Relaxed surfaces of Cs2TlBiSe3 (P-1)

Miller indices refer to the conventional cell with roughly a = 10.3 Å, b = 12.8 Å, c = 16.7 Å, alpha = 95.1°, beta = 92.1°, gamma = 89.7°. A slab's termination, or an adsorbate's site, needn't be the most stable one. Unless it was free, the lattice is the bulk crystal's, which may come from another functional.

A (100) slab (16 Bi, 32 Cs, 48 Se and 16 Tl atoms), relaxed in r2SCAN+rVV10 with the first 62 atoms held:
112
Lattice="12.8296 0 0 -1.4082 16.7111 0 0 0 36.7697" pbc="T T F"
Tl 5.461 1.45 12.759
Cs 9.381 1.877 13.078
Cs 3.349 6.848 13.265
Cs 8.273 8.952 13.396
Cs 2.241 13.924 13.583
Tl 6.161 14.35 13.902
Se 9.177 5.299 14.178
Bi 2.355 1.277 14.491
Tl 6.102 4.479 14.752
Se 12.536 1.431 14.942
Bi 0.194 9.169 14.852
Cs -0.1 4.996 14.955
Se 7.91 12.187 15.006
Cs 11.178 14.43 15.43
Se 7.944 16.039 15.696
Se 6.105 7.357 15.812
Cs 4.237 10.49 15.754
Se 0.587 11.598 15.8
Se 3.102 3.399 15.909
Se 10.801 8.582 16.272
Cs 6.136 0.839 16.513
Se 1.796 7.817 16.499
Se 4.666 14.016 16.481
Se 1.385 16.209 16.452
Bi 8.452 6.222 16.569
Bi 7.286 13.81 17.007
Se 7.226 4.005 17.479
Tl 1.237 1.774 17.621
Cs 10.094 1.955 18.067
Tl -0.015 9.478 18.272
Cs 7.741 9.692 18.299
Cs 3.982 5.653 18.471
Tl 11.738 5.867 18.498
Cs 1.628 13.39 18.703
Tl 10.486 13.571 19.149
Se 4.496 11.34 19.291
Bi 4.436 1.535 19.763
Bi 3.27 9.123 20.2
Se 7.057 1.328 20.289
Se 9.926 7.528 20.27
Cs 5.586 14.506 20.256
Se 8.929 15.847 20.318
Se 0.921 6.763 20.498
Se 8.62 11.946 20.861
Se 11.135 3.747 20.97
Cs 7.485 4.855 21.016
Se 5.617 7.987 20.958
Se 2.37 16.017 21.074
Cs 0.545 0.914 21.339
Se 3.812 3.157 21.763
Cs 11.822 10.349 21.815
Se -0.814 13.914 21.827
Bi 11.528 6.176 21.917
Tl 5.62 10.866 22.018
Bi 9.367 14.067 22.279
Se 2.546 10.046 22.591
Tl 5.561 0.995 22.868
Cs 9.481 1.421 23.187
Cs 3.45 6.393 23.374
Cs 8.373 8.497 23.504
Cs 2.342 13.468 23.692
Tl 6.261 13.894 24.01
Cs 7.486 9.877 8.412
Tl 11.855 6.105 8.617
Se 4.467 11.659 8.922
Tl 10.472 14.25 9.064
Cs 1.448 13.304 9.377
Bi 4.462 1.959 9.613
Cs 5.734 14.969 9.696
Bi 3.266 9.476 10.045
Se 7.026 1.838 10.217
Se 9.739 7.902 10.15
Se 8.895 16.328 10.356
Se 8.554 12.402 10.572
Se 0.803 7.352 10.676
Se 2.426 16.35 10.802
Se 11.098 4.243 10.937
Cs 7.335 5.306 10.957
Cs 0.531 1.385 11.102
Se 5.57 8.535 11.055
Cs 11.715 10.645 11.475
Se 3.686 3.489 11.654
Tl 5.502 11.511 11.785
Se -0.928 14.292 11.832
Bi 11.329 6.681 11.913
Se 2.418 10.701 12.246
Bi 9.233 14.413 12.188
Se 9.304 4.644 24.523
Bi 2.489 0.931 24.581
Se 12.651 1.053 24.938
Bi 0.393 8.663 24.856
Tl 6.221 3.834 24.984
Se 8.036 11.856 25.116
Cs 0.007 4.7 25.295
Se 6.152 6.81 25.714
Cs 11.191 13.96 25.668
Cs 4.387 10.039 25.813
Se 0.624 11.101 25.832
Se 7.888 15.705 25.967
Se 10.92 7.992 26.093
Se 3.168 2.942 26.198
Se 1.419 15.728 26.413
Se 1.983 7.442 26.62
Se 4.696 13.506 26.553
Bi 8.456 5.869 26.725
Cs 5.988 0.376 27.074
Bi 7.26 13.386 27.157
Cs 10.274 2.041 27.393
Tl 1.251 1.095 27.705
Se 7.255 3.685 27.848
Tl -0.132 9.24 28.152
Cs 4.236 5.468 28.357

A (110) slab (16 Bi, 32 Cs, 48 Se and 16 Tl atoms), relaxed in r2SCAN+rVV10 with the first 46 atoms held:
112
Lattice="16.7704 0 0 0.615 16.2496 0 0 0 32.5362" pbc="T T F"
Tl 13.782 0.894 13.293
Cs 10.097 3.801 13.349
Tl 3.951 2.117 13.406
Se 3.876 12.116 13.403
Bi 14.308 13.632 13.871
Cs 8.841 15.536 13.924
Cs 1.697 14.939 13.992
Cs 13.206 7.48 14.191
Se 6.819 2.585 14.388
Se 13.575 3.687 14.368
Bi 6.263 12.24 14.515
Cs 0.32 3.426 14.617
Se 6.661 9.584 14.812
Cs 10.397 11.672 14.836
Cs 0.866 10.786 14.933
Se 5.124 15.558 14.906
Se 11.48 0.358 15.129
Cs 5.298 6.008 15.065
Se 13.933 11.295 15.152
Se 15.315 0.508 15.891
Bi 1.157 6.728 16.143
Se 3.384 2.968 16.213
Bi 8.816 7.411 16.159
Se 10.922 5.743 16.323
Bi 5.49 1.3 16.377
Bi 13.149 1.983 16.393
Se 15.762 8.203 16.645
Se 2.826 8.353 17.407
Se 0.988 13.666 17.385
Cs 9.008 2.703 17.471
Se 9.797 9.403 17.63
Cs 14.056 14.175 17.604
Cs 4.524 13.288 17.7
Se 8.26 15.377 17.724
Cs 13.986 5.285 17.92
Bi 8.658 12.721 18.021
Se 7.488 6.126 18.148
Se 0.731 5.024 18.168
Cs 1.101 1.231 18.345
Cs 13.224 10.022 18.544
Cs 6.08 9.425 18.613
Bi 0.613 11.329 18.665
Tl 10.356 6.594 19.13
Se 11.045 12.844 19.133
Cs 4.209 4.91 19.188
Tl 0.525 7.818 19.244
Bi 1.574 0.784 8.201
Bi 9.114 1.026 8.284
Se 11.886 15.759 8.373
Se 16.199 2.147 9.001
Se 9.939 3.169 9.617
Se 1.626 7.815 9.564
Cs 14.729 7.916 9.552
Cs 9.926 12.744 9.588
Se 3.255 2.185 9.702
Cs 5.166 7.065 9.735
Cs 15.051 15.17 9.751
Se 8.622 9.213 9.873
Se 1.884 15.014 9.937
Bi 9.284 6.591 9.96
Bi 1.326 5.173 10.303
Cs 2.18 11.372 10.427
Se 8.571 16.042 10.372
Cs 13.366 3.605 10.512
Cs 6.533 3.125 10.853
Se 11.663 6.757 11.102
Tl 10.824 0.378 11.171
Cs 5.26 15.042 11.255
Tl 0.944 1.47 11.427
Tl 6.004 9.963 11.925
Se 16.032 5.692 11.961
Tl 13.731 10.832 12.114
Se 7.769 6.28 12.182
Se 16.136 12.649 12.158
Se 12.272 13.46 12.169
Se 3.162 5.275 12.263
Se 7.725 12.423 12.318
Tl 1.457 7.721 12.564
Tl 9.436 8.715 12.666
Tl 5.485 16.246 19.871
Tl 12.85 0.99 19.972
Se 7.196 12.538 20.218
Se 11.144 3.436 20.273
Se 6.538 2.431 20.354
Se 2.649 11.501 20.367
Se 15.556 12.312 20.378
Tl 1.191 14.129 20.422
Se 15.044 3.02 20.575
Tl 8.917 14.998 20.611
Tl 13.362 7.241 21.109
Cs 9.662 9.919 21.281
Se 2.643 1.954 21.434
Tl 3.482 8.333 21.366
Cs 7.773 5.586 21.683
Cs 0.941 5.106 22.024
Cs 12.741 13.589 22.109
Bi 12.981 3.538 22.233
Se 6.35 8.919 22.164
Bi 5.022 2.12 22.577
Se 13.037 9.947 22.6
Se 6.299 15.748 22.663
Cs 9.14 1.647 22.801
Se 11.051 6.526 22.834
Cs 16.64 9.791 22.785
Se 4.367 5.543 22.919
Cs 4.996 12.217 22.948
Cs 16.348 0.795 22.985
Se 12.68 0.896 22.972
Se 14.878 6.564 23.535
Se 3.035 9.202 24.163
Bi 5.192 7.685 24.252
Bi 12.733 7.927 24.335

A (110) slab (24 Bi, 48 Cs, 72 Se and 24 Tl atoms), relaxed in r2SCAN+rVV10 with the first 48 atoms held:
168
Lattice="16.7704 0 0 0.615 16.2496 0 0 0 40.4891" pbc="T T F"
Se 2.826 8.353 17.407
Se 0.988 13.666 17.385
Cs 9.008 2.703 17.471
Se 9.797 9.403 17.63
Cs 14.056 14.175 17.604
Cs 4.524 13.288 17.7
Se 8.26 15.377 17.724
Cs 13.986 5.285 17.92
Bi 8.658 12.721 18.021
Se 7.488 6.126 18.148
Se 0.731 5.024 18.168
Cs 1.101 1.231 18.345
Cs 13.224 10.022 18.544
Cs 6.08 9.425 18.613
Bi 0.613 11.329 18.665
Tl 10.356 6.594 19.13
Se 11.045 12.844 19.133
Cs 4.209 4.91 19.188
Tl 0.525 7.818 19.244
Tl 5.476 16.209 19.905
Tl 12.642 0.835 20.041
Se 15.041 2.627 20.11
Se 11.18 3.462 20.14
Se 7.176 12.585 20.232
Se 6.668 2.367 20.257
Se 2.664 11.489 20.349
Se 15.573 12.324 20.379
Tl 1.202 14.116 20.448
Tl 8.983 14.991 20.584
Tl 13.319 7.134 21.246
Cs 9.635 10.041 21.302
Se 2.799 2.107 21.356
Tl 3.488 8.358 21.359
Bi 13.231 3.623 21.824
Cs 0.62 4.929 21.945
Cs 7.764 5.527 21.877
Cs 12.743 13.72 22.144
Se 6.356 8.825 22.341
Se 13.113 9.927 22.321
Bi 5.186 2.231 22.468
Cs 16.628 9.666 22.569
Cs 9.32 1.663 22.789
Se 6.199 15.824 22.765
Cs 16.559 0.776 22.886
Se 4.047 5.548 22.859
Cs 4.836 12.248 23.018
Se 12.856 1.285 23.104
Se 11.018 6.598 23.082
Bi 1.576 0.749 8.182
Bi 9.033 0.974 8.332
Se 11.827 15.735 8.365
Se 16.18 2.088 8.959
Se 1.563 7.772 9.489
Cs 14.657 7.918 9.456
Se 9.854 3.152 9.605
Cs 9.855 12.725 9.588
Se 3.219 2.164 9.714
Cs 5.105 7.035 9.744
Cs 15.018 15.085 9.668
Bi 9.256 6.543 9.904
Se 8.668 9.194 9.88
Se 1.862 14.973 9.904
Bi 1.277 5.128 10.219
Cs 2.128 11.331 10.344
Cs 13.297 3.504 10.377
Se 8.568 16.001 10.47
Cs 6.492 3.059 10.914
Se 11.64 6.658 11.042
Tl 10.83 0.313 11.195
Cs 5.208 15.072 11.31
Tl 0.886 1.401 11.404
Se 15.925 5.631 11.806
Tl 6.098 9.989 11.814
Se 7.755 6.227 12.132
Tl 13.66 10.766 12.117
Se 16.075 12.556 12.089
Se 12.214 13.415 12.126
Se 3.052 5.274 12.239
Se 7.658 12.498 12.351
Tl 1.295 7.692 12.485
Tl 9.508 8.586 12.651
Tl 13.91 0.843 13.202
Cs 10.096 3.758 13.31
Se 3.781 12.093 13.306
Tl 3.878 2.156 13.461
Bi 14.268 13.609 13.799
Cs 1.622 14.855 13.983
Cs 13.34 7.299 14.068
Cs 8.825 15.519 14.07
Se 13.566 3.628 14.261
Se 6.812 2.58 14.48
Cs 0.302 3.498 14.487
Bi 6.132 12.191 14.497
Se 6.685 9.562 14.732
Cs 10.324 11.591 14.781
Cs 5.301 6.038 14.943
Cs 0.84 10.758 14.919
Se 11.551 0.278 15.032
Se 5.025 15.599 14.958
Se 13.893 11.307 15.131
Se 15.355 0.524 15.852
Se 3.341 3.047 16.227
Bi 1.178 6.716 16.15
Bi 8.82 7.41 16.158
Bi 13.154 1.953 16.308
Se 10.935 5.755 16.298
Bi 5.413 1.333 16.432
Se 15.761 8.178 16.624
Se 14.853 6.773 23.865
Bi 8.431 13.619 24.057
Se 2.909 9.197 24.191
Bi 0.69 12.998 24.181
Bi 5.024 7.542 24.331
Bi 12.666 8.235 24.339
Se 10.503 11.904 24.262
Se 15.259 14.427 24.637
Se 16.722 3.645 25.359
Cs 8.542 8.913 25.546
Se 2.292 14.674 25.457
Se 9.434 15.601 25.531
Cs 13.004 4.193 25.57
Cs 3.52 3.361 25.708
Se 7.159 5.39 25.757
Bi 7.712 2.76 25.993
Cs 13.542 11.454 26.002
Se 7.032 12.372 26.009
Se 17.048 11.323 26.228
Cs 0.504 7.652 26.422
Cs 5.634 15.682 26.419
Cs 12.222 0.096 26.506
Bi 16.346 1.342 26.691
Tl 9.966 12.796 27.028
Se 10.063 2.858 27.183
Cs 3.748 11.193 27.179
Tl 16.705 14.109 27.287
Tl 4.336 6.365 27.838
Tl 12.549 7.26 28.005
Se 6.186 2.453 28.138
Se 10.792 9.678 28.25
Se 1.63 1.536 28.363
Se 14.539 2.396 28.4
Tl 0.184 4.185 28.372
Se 6.089 8.724 28.357
Tl 7.746 4.962 28.675
Se 14.689 9.321 28.684
Tl 12.958 13.55 29.085
Cs 9.251 16.129 29.179
Tl 3.014 14.638 29.294
Se 2.204 8.293 29.447
Cs 7.352 11.893 29.575
Se 5.891 15.199 30.019
Cs 11.716 3.62 30.145
Cs 0.547 11.447 30.113
Bi 12.566 9.823 30.27
Se 5.176 5.757 30.61
Bi 4.588 8.408 30.585
Se 12.597 16.227 30.586
Cs 8.739 7.917 30.745
Se 10.625 12.787 30.776
Cs 16.211 16.116 30.821
Cs 3.988 2.226 30.901
Se 3.99 11.8 30.884
Cs 15.957 7.033 31.033
Se 12.281 7.179 31
Se 14.434 12.863 31.53
Se 2.632 15.466 32.124
Bi 4.811 13.977 32.157
Bi 12.268 14.202 32.307

A (11-2) slab (16 Bi, 32 Cs, 48 Se and 16 Tl atoms), relaxed in r2SCAN+rVV10 with the first 36 atoms held:
112
Lattice="16.2612 0 0 3.1905 22.1133 0 0 0 29.8841" pbc="T T F"
Se 4.448 20.013 12.495
Se 6.739 8.374 12.745
Tl 4.605 3.269 12.827
Se 16.074 12.595 13.042
Bi 4.712 10.061 13.117
Tl 14.546 4.44 13.349
Bi 13.782 20.607 13.668
Cs 12.081 16.251 13.796
Tl 7.159 15.152 13.901
Se 15.469 18.582 13.945
Cs 7.26 0.086 14.217
Cs 17.826 21.787 14.189
Cs 12.832 11.865 14.466
Cs 7.487 5.354 14.557
Se 3.124 8.437 14.562
Cs 4.204 17.322 14.828
Se 9.877 2.464 14.908
Se 9.632 13.708 14.89
Se 16.428 2.772 14.976
Se 3.601 13.641 14.994
Cs 9.029 10.027 15.056
Se 10.109 18.912 15.323
Cs 5.746 21.995 15.327
Cs 16.663 15.484 15.418
Cs 2.783 5.15 15.667
Cs 11.669 5.562 15.695
Se 14.026 8.767 15.939
Tl 6.074 12.197 15.983
Cs 17.414 11.098 16.088
Bi 15.713 6.742 16.216
Tl 11.758 0.796 16.535
Se 13.42 14.754 16.842
Bi 8.522 17.288 16.768
Tl 5.438 1.967 17.057
Se 6.494 18.975 17.139
Se 8.786 7.335 17.389
Cs 17.3 16.848 8.187
Cs 11.822 11.13 8.642
Se 3.278 19.346 8.838
Se 9.625 8.432 9.027
Se 16.129 13.887 9.23
Cs 12.022 16.68 9.617
Cs 1.591 0.384 9.708
Cs 6.635 10.382 9.662
Se 4.08 3.488 9.932
Cs 7.099 5.87 10.104
Bi 5.805 1.497 10.228
Tl 12.247 6.764 10.184
Tl 5.003 17.62 10.564
Bi 14.818 12.14 10.75
Se 3.372 9.621 10.826
Tl 14.87 18.924 10.975
Se 12.637 13.617 11.153
Se 15.045 2.196 11.334
Bi 18.419 19.362 11.267
Cs 2.999 13.24 11.427
Se 9.199 15.628 11.358
Cs 11.195 2.933 11.628
Bi 9.953 8.844 11.629
Se 12.646 9.357 11.562
Se 18.541 16.691 11.646
Tl 15.52 15.446 11.718
Se 15.238 21.692 11.739
Se 7.488 2.785 11.821
Se 12.07 19.414 11.916
Tl 3.742 6.821 12.038
Se 4.336 0.312 12.134
Bi 9.436 13.163 12.243
Se 0.846 5.565 12.341
Cs 8.285 18.908 12.336
Bi 1.078 2.918 12.45
Se 10.17 6.306 12.36
Se 6.768 12.645 12.403
Cs 16.242 8.878 12.609
Cs 13.253 18.471 17.275
Bi 8.965 2.317 17.434
Cs 4.948 8.441 17.548
Se 6.466 14.704 17.481
Se 3.063 21.043 17.525
Se 12.387 21.784 17.543
Bi 3.797 14.186 17.641
Se 5.707 4.924 17.75
Tl 9.492 20.528 17.846
Se 1.163 7.935 17.968
Se 2.555 2.451 18.063
Se 14.257 5.657 18.145
Se 10.954 10.658 18.238
Tl 13.975 11.902 18.167
Cs 15.109 2.303 18.256
Se 16.848 17.991 18.322
Bi 3.281 18.504 18.255
Se 4.034 11.721 18.526
Cs 10.235 14.109 18.457
Se 11.259 3.04 18.55
Bi 11.076 7.987 18.617
Se 16.858 13.732 18.731
Tl 14.625 8.425 18.909
Bi 14.677 15.208 19.134
Se 9.861 17.728 19.058
Tl 8.231 9.729 19.321
Bi 4.238 3.738 19.656
Tl 17.247 20.585 19.7
Cs 6.134 21.479 19.78
Se 5.963 1.747 19.952
Cs 8.452 4.851 20.176
Cs 6.598 16.967 20.222
Cs 17.472 10.669 20.267
Se 13.366 13.462 20.654
Se 3.609 18.917 20.857
Se 9.955 8.003 21.047
Cs 17.672 16.219 21.242
Cs 12.195 10.501 21.697

A (010) slab (8 Bi, 16 Cs, 24 Se and 8 Tl atoms), relaxed in r2SCAN+rVV10 with the first 30 atoms held:
56
Lattice="10.1194 0 0 0.7661 16.7529 0 0 0 31.9246" pbc="T T F"
Se 9.696 7.153 12.832
Se 3.325 14.122 12.869
Se 7.909 1.264 13.168
Cs 0.532 10.83 13.422
Bi 7.356 8.242 13.491
Se 9.191 14.154 13.521
Cs 5.792 11.835 13.919
Bi 7.272 15.913 14.019
Cs 2.863 7.165 14.597
Se 6.36 6.179 14.905
Tl 10.41 16.402 15.075
Se 3.434 3.657 15.315
Cs 3.308 0.144 15.674
Se 8.188 9.534 15.73
Tl 9.117 6.62 15.968
Tl 2.15 13.351 15.956
Se 3.079 10.437 16.195
Cs 7.193 3.074 16.25
Se 7.833 16.314 16.609
Tl 0.857 3.568 16.849
Se 4.907 13.792 17.02
Cs 8.404 12.806 17.328
Bi 3.995 4.058 17.906
Cs 5.475 8.136 18.005
Se 2.076 5.817 18.404
Bi 3.911 11.729 18.434
Cs 0.616 9.141 18.503
Se 2.592 1.954 18.757
Se 7.942 5.849 19.055
Se 1.571 12.818 19.092
Se 3.587 8.538 8.297
Cs 2.382 2.543 8.956
Se 2.774 15.665 9.194
Cs 3.503 12.075 9.56
Tl 5.316 7.506 10.389
Bi 2.002 8.088 10.367
Se 2.83 5.613 10.969
Tl 5.191 15.769 11.019
Bi 1.842 15.999 11.671
Se 3.626 9.476 12.056
Se 2.822 1.261 12.231
Cs 5.461 3.805 12.363
Cs 0.44 3.757 13.034
Cs 10.827 16.214 18.89
Cs 5.806 16.166 19.562
Se 7.679 1.956 19.694
Se 7.641 10.495 19.869
Bi 9.425 3.972 20.254
Tl 6.076 4.202 20.906
Se 8.437 14.358 20.955
Tl 5.951 12.465 21.536
Bi 9.265 11.882 21.558
Cs 7.764 7.895 22.365
Se 8.493 4.306 22.731
Cs 8.119 0.675 22.969
Se 7.68 11.433 23.627

A (010) slab (16 Bi, 32 Cs, 48 Se and 16 Tl atoms), relaxed in r2SCAN+rVV10 with the first 24 atoms held:
112
Lattice="10.1194 0 0 0.7661 16.7529 0 0 0 44.7086" pbc="T T F"
Se 7.227 2.016 19.694
Cs 5.615 16.045 19.702
Bi 9.271 3.735 19.969
Se 7.564 10.383 19.989
Se 8.444 14.216 20.872
Se 3.531 9.589 20.974
Tl 6.177 4.466 21.061
Bi 9.286 11.788 21.462
Tl 5.886 12.269 21.666
Cs 2.431 3.838 21.845
Se 1.776 0.161 22.111
Cs 8.999 7.662 22.106
Se 8.852 4.13 22.598
Cs 2.395 13.381 22.603
Cs 8.197 0.453 22.863
Tl 5.508 8.775 23.043
Bi 2.108 9.256 23.247
Tl 5.217 16.578 23.648
Se 7.863 11.454 23.735
Se 2.95 6.827 23.837
Bi 1.357 0.556 24.74
Se 3.83 10.661 24.719
Se 3.401 2.274 25.015
Cs 5.779 4.998 25.006
Se 3.75 8.475 8.309
Cs 2.253 2.49 8.936
Se 2.734 15.585 9.153
Cs 3.677 12.003 9.563
Tl 5.449 7.402 10.41
Bi 2.143 8.047 10.362
Se 2.911 5.546 10.955
Tl 5.122 15.762 10.977
Bi 1.773 15.879 11.626
Se 3.782 9.379 12.08
Se 2.663 1.213 12.198
Cs 5.461 3.639 12.342
Se 9.775 7.375 12.799
Se 3.324 14.017 12.794
Se 8.157 1.219 13.025
Cs 0.456 3.902 13.034
Bi 7.399 8.305 13.473
Cs 0.772 10.855 13.46
Se 9.149 14.002 13.626
Bi 7.381 15.945 13.857
Cs 5.668 11.803 14.162
Cs 2.894 7.099 14.64
Se 6.426 6.185 14.744
Tl 10.482 16.313 15.035
Se 3.504 3.617 15.348
Cs 3.336 0.087 15.541
Se 8.197 9.537 15.762
Tl 9.173 6.68 15.89
Tl 2.133 13.337 15.984
Cs 7.276 3.1 16.198
Se 3.073 10.384 16.29
Se 7.81 16.378 16.48
Tl 0.907 3.566 16.884
Se 4.854 13.804 17.086
Cs 8.376 12.854 17.323
Bi 4.055 3.972 17.946
Cs 5.484 8.116 18.011
Se 2.172 5.785 18.422
Cs 0.6 9.097 18.541
Bi 3.876 11.728 18.507
Se 2.589 1.9 18.751
Se 7.956 5.843 19.031
Cs 10.724 16.284 18.979
Se 1.518 12.8 19.118
Se 9.876 8.243 25.59
Cs 0.67 4.76 25.729
Se 3.438 15.201 25.677
Se 8.039 2.39 25.957
Bi 7.518 9.316 26.202
Cs 0.675 11.947 26.167
Se 9.222 15.258 26.287
Cs 5.91 12.928 26.697
Bi 6.573 0.319 26.763
Cs 3.019 8.19 27.385
Se 6.54 7.24 27.622
Tl 9.721 0.725 27.824
Se 3.584 4.665 28.228
Se 8.321 10.659 28.419
Cs 3.352 1.191 28.511
Tl 9.261 7.707 28.724
Tl 2.221 14.363 28.819
Se 3.197 11.506 28.946
Cs 7.292 4.204 29.168
Se 7.124 0.674 29.361
Tl 0.912 4.731 29.673
Se 4.968 14.859 29.965
Cs 8.5 13.944 30.069
Cs 5.726 9.24 30.547
Bi 4.013 5.098 30.852
Se 2.245 7.041 31.082
Cs 0.503 10.188 31.249
Bi 3.995 12.739 31.235
Cs 0.053 0.388 31.675
Se 2.471 3.071 31.684
Se 8.071 7.027 31.915
Se 1.619 13.668 31.909
Cs 5.167 0.652 32.367
Se 7.966 3.077 32.511
Se 7.612 11.665 32.629
Bi 9.621 5.164 33.082
Tl 6.272 5.282 33.732
Se 8.483 15.497 33.754
Bi 9.251 12.996 34.346
Tl 5.945 13.642 34.298
Cs 7.717 9.041 35.145
Se 8.66 5.459 35.555
Cs 8.375 1.8 35.773
Se 7.644 12.569 36.4

A (001) slab (8 Bi, 16 Cs, 24 Se and 8 Tl atoms), relaxed in r2SCAN+rVV10 with the first 24 atoms held:
56
Lattice="10.1194 0 0 0.1271 12.8289 0 0 0 32.5212" pbc="T T F"
Se 2.638 10.675 12.809
Cs 9.842 8.175 13.049
Bi 1.088 0.083 13.332
Bi 6.463 3.106 13.526
Tl 4.615 12.669 13.794
Cs 4.582 7.595 14.009
Se 8.802 2.358 14.556
Cs 1.969 4.117 14.692
Cs 8.106 11.642 14.824
Tl 8.224 5.439 15.349
Se 5.467 4.342 15.7
Se 1.929 0.468 15.8
Se 1.182 7.799 16.354
Se 7.048 8.45 16.376
Cs 4.758 1.481 17.721
Tl 5.284 10.333 17.922
Cs 9.746 2.145 18.024
Bi 3.102 7.155 18.064
Se 2.541 4.54 18.247
Se 7.959 11.837 18.385
Tl 10.084 6.061 18.464
Bi 8.377 9.184 18.559
Cs 1.537 11.063 18.613
Cs 6.299 5.423 18.906
Se 3.945 6.94 8.219
Se 7.945 11.293 8.345
Tl 1.227 5.996 8.673
Cs 1.603 12.059 8.922
Cs 7.372 7.799 9.067
Se 0.68 8.81 9.497
Tl 5.221 11.662 10.025
Cs 4.763 3.91 10.083
Bi 3.096 8.181 10.44
Bi 8.515 11.514 10.862
Cs 9.765 3.288 11.112
Se 6.881 0.896 11.237
Se 2.254 5.925 11.667
Se 2.769 1.622 11.948
Se 6.702 9.856 11.949
Se 7.258 5.455 12.369
Se 1.773 7.748 20.284
Se 6.389 8.783 20.292
Se 1.768 1.334 20.726
Se 6.307 2.194 20.723
Tl 4.43 12.542 20.814
Tl 8.895 3.768 21.439
Cs 2.985 4.456 21.742
Cs 7.88 12.043 22.044
Se 0.99 10.632 22.413
Cs 9.119 7.711 22.518
Se 6.438 5.482 22.72
Cs 4.054 9.009 22.919
Bi 1.612 0.203 23.173
Bi 6.229 2.886 23.348
Se 4.398 12.615 23.646
Se 8.776 2.282 23.85

A (001) slab (16 Bi, 32 Cs, 48 Se and 16 Tl atoms), relaxed in r2SCAN+rVV10 with the first 24 atoms held:
112
Lattice="10.1194 0 0 0.1271 12.8289 0 0 0 49.2154" pbc="T T F"
Cs 2.415 4.604 21.778
Bi 0.337 0.844 22.126
Cs 7.304 11.794 22.071
Tl 8.75 3.966 22.221
Se 0.882 11.02 22.299
Se 6.173 5.487 22.437
Bi 5.612 2.872 22.62
Cs 9.088 7.883 22.661
Tl 3.558 12.523 22.763
Cs 3.956 8.547 22.964
Se 1.666 1.577 24.309
Se 7.532 2.229 24.331
Se 6.785 9.56 24.884
Se 3.247 5.685 24.985
Tl 0.491 4.589 25.336
Cs 0.736 11.214 25.861
Cs 6.745 5.91 25.993
Se 10.031 7.669 26.129
Cs 4.132 2.432 26.676
Tl 4.226 10.188 26.891
Bi 2.252 6.922 27.159
Bi 7.626 9.944 27.353
Cs 8.992 1.852 27.635
Se 6.204 12.181 27.876
Se 3.824 6.884 8.159
Se 7.905 11.341 8.347
Tl 1.107 5.911 8.631
Cs 1.492 12.003 8.98
Cs 7.209 7.843 9.099
Se 0.538 8.717 9.404
Tl 5.198 11.689 9.698
Cs 4.565 3.894 10.021
Bi 2.951 8.129 10.366
Bi 8.346 11.709 10.891
Se 6.64 1.048 11.077
Cs 9.549 3.345 11.139
Se 2.13 5.913 11.669
Se 2.495 1.617 11.836
Se 6.548 10.018 11.922
Se 7.038 5.555 12.326
Se 2.421 10.662 12.563
Cs 9.719 8.197 12.976
Bi 0.949 0.026 13.318
Tl 4.56 12.618 13.38
Bi 6.193 3.273 13.542
Cs 4.414 7.782 13.994
Se 8.503 2.449 14.596
Cs 1.826 4.057 14.695
Cs 7.937 11.714 14.92
Tl 8.053 5.582 15.299
Se 1.93 0.438 15.734
Se 5.272 4.581 15.708
Se 1.079 7.768 16.32
Se 6.907 8.525 16.403
Cs 4.736 1.563 17.641
Cs 9.736 2.119 18.003
Bi 3.032 7.106 17.982
Tl 5.233 10.383 18.095
Se 2.427 4.507 18.249
Se 7.945 11.85 18.448
Tl 10.017 6.065 18.507
Bi 8.346 9.186 18.535
Cs 1.498 11.073 18.595
Cs 6.239 5.439 18.931
Se 1.692 7.821 20.189
Se 6.365 8.749 20.297
Se 2.382 1.256 20.432
Se 7.002 2.207 20.441
Se 1.429 4.58 28.259
Se 5.912 8.345 28.616
Se 2.028 0.254 28.752
Se 6.561 4.073 29.146
Se 1.892 9.266 29.468
Cs 9.126 6.777 29.783
Bi 0.459 11.478 30.047
Bi 5.689 1.792 30.283
Tl 3.878 11.263 30.419
Cs 3.862 6.242 30.707
Se 8.01 0.929 31.23
Cs 1.235 2.675 31.376
Cs 7.321 10.202 31.466
Tl 7.578 4.082 32.105
Se 4.806 3.087 32.502
Se 1.31 11.815 32.518
Se 0.697 6.238 33.013
Se 6.393 6.958 33.092
Cs 4.146 0.075 34.132
Cs 8.903 0.642 34.621
Bi 2.616 5.346 34.597
Se 1.739 2.824 34.933
Tl 4.597 8.795 34.85
Se 7.209 10.414 34.985
Bi 7.823 7.795 35.145
Tl 9.537 4.645 35.27
Cs 0.905 9.576 35.472
Cs 5.8 3.98 35.918
Se 1.478 6.178 36.879
Se 6.018 7.346 37.064
Se 5.704 0.737 37.383
Tl 3.756 11.29 37.41
Se 0.94 12.657 37.539
Tl 8.606 1.965 38.109
Cs 2.421 2.867 38.404
Cs 7.282 10.565 38.685
Se 0.36 8.998 39.139
Cs 8.684 5.989 39.152
Se 5.729 4.086 39.544
Cs 3.547 7.496 39.584
Bi 1.04 11.404 39.939
Bi 5.65 1.488 40.021
Se 3.732 11.164 40.217
Se 8.165 0.802 40.601
